Relaxed surfaces of TeSe4Cd5 (I-4)

Miller indices refer to the conventional cell with roughly a = 9.8 Å, c = 6.2 Å. A slab's termination, or an adsorbate's site, needn't be the most stable one. Unless it was free, the lattice is the bulk crystal's, which may come from another functional.

A (120) slab (25 Cd, 20 Se and 5 Te atoms), relaxed in r2SCAN+rVV10:
50
Lattice="6.1852 0 0 0 21.8524 0 0 0 23.2941" pbc="T T F"
Te 3.122 15.287 6.925
Se 3.152 2.27 7.099
Se 3.101 6.541 7.088
Se 3.145 19.638 7.132
Se 3.122 10.882 7.152
Cd 2.033 0.035 7.72
Cd 1.873 4.389 7.833
Cd 1.919 8.708 7.839
Cd 1.828 13.018 7.801
Cd 1.798 17.541 7.81
Cd 4.567 6.574 9.267
Cd 4.53 15.27 9.349
Te 6.063 -0.001 9.449
Cd 4.419 2.281 9.4
Se 6.056 8.769 9.44
Cd 4.494 10.925 9.388
Cd 4.418 19.567 9.43
Se 6.053 4.381 9.479
Se 6.055 13.084 9.5
Se 6.042 17.458 9.525
Te 3.023 6.556 11.647
Cd 1.352 8.825 11.626
Se 3.001 10.923 11.62
Cd 1.521 13.137 11.586
Se 3.022 15.335 11.58
Cd 1.439 17.482 11.647
Se 3.001 2.188 11.674
Cd 1.352 4.287 11.668
Se 3.022 19.629 11.714
Cd 1.521 21.826 11.708
Se 6.055 0.027 13.794
Se 6.053 8.73 13.815
Te 6.063 13.112 13.845
Se 6.042 17.506 13.769
Cd 4.494 2.186 13.906
Se 6.056 4.343 13.855
Cd 4.419 10.83 13.894
Cd 4.418 15.396 13.865
Cd 4.53 19.694 13.945
Cd 4.567 6.537 14.027
Cd 1.828 0.093 15.493
Cd 1.919 4.404 15.455
Cd 1.873 8.722 15.461
Cd 1.798 17.423 15.484
Cd 2.033 13.076 15.574
Se 3.122 2.23 16.142
Se 3.101 6.57 16.206
Se 3.152 10.841 16.195
Se 3.145 15.326 16.162
Te 3.122 19.677 16.369

A (312) slab (25 Cd, 20 Se and 5 Te atoms), relaxed in r2SCAN+rVV10 with the first 10 atoms held:
50
Lattice="7.5708 0 0 2.5176 17.8467 0 0 0 23.3459" pbc="T T F"
Se 5.016 3.583 11.645
Cd 2.481 9.749 11.562
Cd 5.159 16.91 11.635
Te 0 0 11.666
Cd 7.544 2.803 11.684
Se 2.502 7.106 11.674
Se 7.591 10.735 11.651
Cd 7.566 13.385 11.666
Se 5.068 14.27 11.694
Cd 4.993 6.231 11.784
Te 4.927 14.191 6.99
Se 2.422 7.067 7.109
Se 9.977 17.844 7.091
Se 4.919 3.422 7.154
Se 7.539 10.649 7.157
Cd 4.634 5.91 7.748
Cd 2.203 9.538 7.832
Cd 7.327 13.126 7.832
Cd 4.653 16.807 7.815
Cd 7.199 2.446 7.88
Cd 8.833 16.95 9.274
Cd 3.809 2.679 9.417
Cd 1.411 6.228 9.382
Cd 6.34 9.973 9.397
Se 3.827 0.019 9.475
Se 1.304 3.58 9.513
Te 6.338 7.165 9.509
Se 3.799 10.753 9.489
Cd 3.828 13.429 9.459
Se 8.874 14.301 9.546
Se 3.839 0.028 13.799
Se 1.327 3.609 13.802
Te 3.797 10.731 13.833
Se 8.826 14.304 13.831
Cd 3.843 2.696 13.885
Cd 1.29 6.266 13.931
Se 6.347 7.153 13.866
Cd 6.45 9.817 13.899
Cd 3.799 13.538 13.955
Cd 8.832 16.952 14.062
Cd 7.328 2.393 15.479
Cd 4.671 6.087 15.542
Cd 7.199 13.11 15.475
Cd 4.724 16.737 15.46
Cd 2.072 9.518 15.6
Se 2.362 7.034 16.205
Se 7.41 10.642 16.207
Se 4.991 14.271 16.172
Se 10.064 17.775 16.227
Te 4.94 3.465 16.349

A (130) slab (40 Cd, 32 Se and 8 Te atoms), relaxed in r2SCAN+rVV10 with the first 30 atoms held:
80
Lattice="12.3704 0 0 3.0926 15.452 0 0 0 26.7416" pbc="T T F"
Cd 4.735 2.756 11.299
Cd 10.92 2.756 11.299
Se 6.18 4.952 11.562
Se 12.365 4.952 11.562
Cd 4.543 7.024 11.808
Cd 10.728 7.024 11.808
Te 6.185 9.271 12.142
Te 12.37 9.271 12.142
Cd 4.543 11.518 12.477
Cd 10.728 11.518 12.477
Se 6.18 13.59 12.722
Se 12.365 13.59 12.722
Cd 1.642 0.335 12.986
Cd 7.827 0.335 12.986
Se 3.098 2.51 13.371
Se 9.283 2.51 13.371
Cd 1.546 4.636 13.687
Cd 7.732 4.636 13.687
Se 3.098 6.761 14.004
Se 9.283 6.761 14.004
Cd 7.827 8.937 14.389
Cd 14.012 8.937 14.389
Se 3.088 11.133 14.653
Se 9.273 11.133 14.653
Cd 7.636 13.205 14.898
Cd 13.821 13.205 14.898
Te 0 0 15.233
Te 6.185 0 15.233
Cd 4.543 2.247 15.567
Cd 10.728 2.247 15.567
Se 12.227 5.384 7.069
Se 12.49 9.904 7.644
Se 6.373 10.02 7.651
Cd 11.449 7.553 7.976
Se 12.512 14.145 8.323
Se 6.389 14.25 8.284
Cd 4.652 8.526 8.56
Cd 11.305 11.914 8.716
Cd 5.143 12.088 8.728
Te 9.609 3.025 8.771
Te 3.394 3.142 8.854
Cd 1.209 4.845 9.123
Cd 8.185 0.749 9.294
Cd 2.02 0.833 9.257
Se 9.28 7.398 9.608
Se 2.914 7.228 9.719
Cd 13.894 9.534 9.811
Cd 8.163 5.028 9.872
Cd 7.833 9.576 9.866
Se 3.087 11.695 10.268
Se 9.248 11.765 10.307
Cd 7.694 13.919 10.537
Cd 13.904 13.878 10.522
Se 12.389 0.548 10.906
Se 6.185 0.559 10.946
Se 6.121 4.408 15.766
Se 12.365 4.354 15.809
Cd 10.826 6.473 16.201
Cd 4.618 6.577 16.222
Se 12.329 8.687 16.429
Se 6.178 8.775 16.464
Cd 4.556 10.926 16.839
Cd 10.855 10.865 16.797
Se 5.959 13.211 16.967
Cd 11.44 15.326 16.97
Se 12.446 12.934 17.16
Cd 8.065 4.041 17.422
Cd 1.968 4.109 17.502
Cd 1.334 0.221 17.784
Se 3.286 1.942 17.845
Se 9.483 1.95 17.884
Cd 8.165 8.367 18.09
Cd 1.94 8.584 18.105
Cd 7.677 11.928 18.169
Te 9.488 6.077 18.647
Te 3.27 6.247 18.65
Cd 14.633 12.946 18.815
Se 9.44 10.469 19.046
Se 3.253 10.573 19.066
Se 15.308 15.141 19.74

A (211) slab (15 Cd, 12 Se and 3 Te atoms), relaxed in r2SCAN+rVV10 with the first 10 atoms held:
30
Lattice="7.5708 0 0 3.7809 10.9301 0 0 0 24.4491" pbc="T T F"
Se 2.502 6.964 10.759
Cd 4.993 6.129 11.041
Se 5.016 3.506 11.435
Cd 7.544 2.75 11.629
Te 0 0 12.172
Cd 6.423 10.006 12.329
Se 6.332 7.431 12.915
Cd 8.83 6.559 13.065
Se 8.854 3.959 13.58
Cd 3.744 2.976 13.69
Se 5.034 2.842 7.062
Se 3.712 10.001 7.765
Cd 7.032 1.611 7.891
Te 6.019 6.468 8.417
Cd 5.967 9.2 8.726
Cd 3.885 2.342 9.233
Cd 8.408 5.544 9.29
Se 1.285 2.995 9.354
Cd 10.032 9.537 9.986
Se 7.629 10.645 10.101
Se 3.764 0.364 14.38
Cd 10.112 10.603 14.613
Se 10.255 7.899 14.896
Cd 5.195 6.776 15.241
Cd 7.228 3.091 15.407
Te 4.798 4.186 16.051
Cd 5.76 10.629 16.127
Cd 8.265 8.062 16.324
Se 7.367 0.852 16.725
Se 6.049 8.304 17.326
